Relaxed structures: Cmc21 SrBi2Ta2O9(100) on Ibam SiS2(010)

1 cell of SrBi2Ta2O9(100) on 1 of SiS2(010), with [001] along [001]; the film is strained by +0.8% and +0.1% in the plane and −0.2% along its normal. The learned potential PET-MAD placed the film on the substrate, for up to three pairs of terminations. DFT then relaxed up to 6 Å on each side of the interface, with the rest of the substrate held and the rest of the film rigid, and the same atoms of each slab alone.

The interface (8 Bi, 36 O, 16 S, 8 Si, 4 Sr and 8 Ta atoms), relaxed in r2SCAN+rVV10:
80
Lattice="5.5245 0 0 0 5.5796 0 0 0 57.6" pbc="T T F"
S 2.76 1.646 6.942
S 5.522 3.941 6.946
Si 1.379 2.792 8.096
Si 4.141 2.793 8.096
S 5.522 1.631 9.232
S 2.759 3.947 9.238
S 2.762 1.167 11.806
S 0 4.412 11.806
Si 1.381 0 12.934
Si 4.143 0 12.934
S 0 1.167 14.063
S 2.762 4.412 14.063
S 2.762 1.623 16.553
S 0 3.957 16.553
Si 1.381 2.79 17.681
Si 4.143 2.79 17.681
S 0 1.623 18.809
S 2.762 3.957 18.809
S 2.75 1.154 21.331
S 5.512 4.412 21.331
Si 1.37 5.572 22.47
Si 4.131 5.573 22.47
S 5.513 1.165 23.596
S 2.751 4.402 23.599
O 1.858 2.407 25.803
O 4.62 3.148 25.806
Bi 0.203 1.802 26.866
Bi 2.966 3.737 26.882
O 3.353 2.002 28.18
O 0.59 3.524 28.18
O 4.728 0.006 29.898
O 1.966 5.517 29.896
Ta 3.288 1.398 29.97
Ta 0.526 4.127 29.97
O 1.915 2.732 30.431
O 4.677 2.792 30.431
O 3.345 1.125 32.033
Sr 0.499 1.346 32.033
Sr 3.263 4.178 32.033
O 0.586 4.399 32.034
O 1.886 2.7 33.727
O 4.649 2.821 33.732
O 4.776 0.045 34.127
Ta 3.286 1.381 34.124
Ta 0.526 4.141 34.122
O 2.018 5.475 34.132
O 3.369 1.743 35.968
O 0.619 3.782 35.968
Bi 0.24 1.565 36.973
Bi 2.997 3.954 36.965
O 4.518 0.044 38.178
O 1.755 2.689 38.242
O 4.518 2.834 38.243
O 1.756 5.481 38.175
Bi 0.238 4.355 39.45
Bi 3 1.166 39.451
O 0.612 0.992 40.452
O 3.377 4.533 40.453
Ta 0.524 1.352 42.297
O 2.013 2.69 42.291
O 4.772 2.83 42.291
Ta 3.287 4.171 42.298
O 4.652 0.028 42.694
O 1.889 5.494 42.69
Sr 3.263 1.388 44.387
O 0.586 1.609 44.388
O 3.345 3.915 44.387
Sr 0.499 4.136 44.387
O 4.674 0.001 45.997
O 1.912 5.519 45.997
Ta 0.529 1.338 46.451
O 1.972 2.724 46.516
O 4.732 2.797 46.508
Ta 3.291 4.185 46.453
O 0.573 0.764 48.252
O 3.336 4.761 48.253
Bi 3.019 0.918 49.545
Bi 0.254 4.618 49.557
O 4.621 0.297 50.663
O 1.861 5.249 50.66

The strained slab of Cmc21 SrBi2Ta2O9(100) alone (8 Bi, 36 O, 4 Sr and 8 Ta atoms), relaxed in r2SCAN+rVV10:
56
Lattice="5.5245 0 0 0 5.5796 0 0 0 38.4" pbc="T T F"
O 1.86 2.46 6.755
O 4.619 3.077 6.757
Bi 0.252 1.815 7.845
Bi 3.014 3.715 7.855
O 3.349 1.983 9.159
O 0.585 3.539 9.16
O 4.727 0.002 10.891
O 1.965 5.518 10.889
Ta 3.292 1.395 10.955
Ta 0.53 4.126 10.955
O 1.916 2.732 11.413
O 4.679 2.789 11.414
O 3.347 1.124 13.021
Sr 0.502 1.345 13.02
Sr 3.266 4.176 13.021
O 0.588 4.398 13.021
O 1.888 2.699 14.714
O 4.651 2.82 14.719
O 4.779 0.043 15.115
Ta 3.289 1.38 15.111
Ta 0.528 4.14 15.11
O 2.02 5.474 15.119
O 3.372 1.742 16.955
O 0.621 3.781 16.955
Bi 0.242 1.564 17.96
Bi 2.999 3.953 17.953
O 4.521 0.042 19.165
O 1.758 2.688 19.229
O 4.52 2.833 19.231
O 1.758 5.479 19.163
Bi 3.002 1.165 20.438
Bi 0.24 4.354 20.437
O 0.614 0.991 21.44
O 3.38 4.532 21.441
Ta 0.527 1.351 23.284
O 2.015 2.689 23.278
O 4.774 2.829 23.278
Ta 3.289 4.17 23.286
O 4.654 0.027 23.681
O 1.891 5.493 23.677
Sr 3.266 1.387 25.375
O 0.588 1.608 25.375
O 3.347 3.914 25.374
Sr 0.502 4.134 25.374
O 4.677 0 26.984
O 1.914 5.518 26.984
Ta 0.532 1.337 27.438
Ta 3.293 4.184 27.44
O 1.974 2.722 27.503
O 4.735 2.796 27.495
O 0.575 0.763 29.24
O 3.338 4.76 29.24
Bi 3.021 0.917 30.533
Bi 0.257 4.617 30.544
O 1.863 5.248 31.647
O 4.623 0.296 31.65
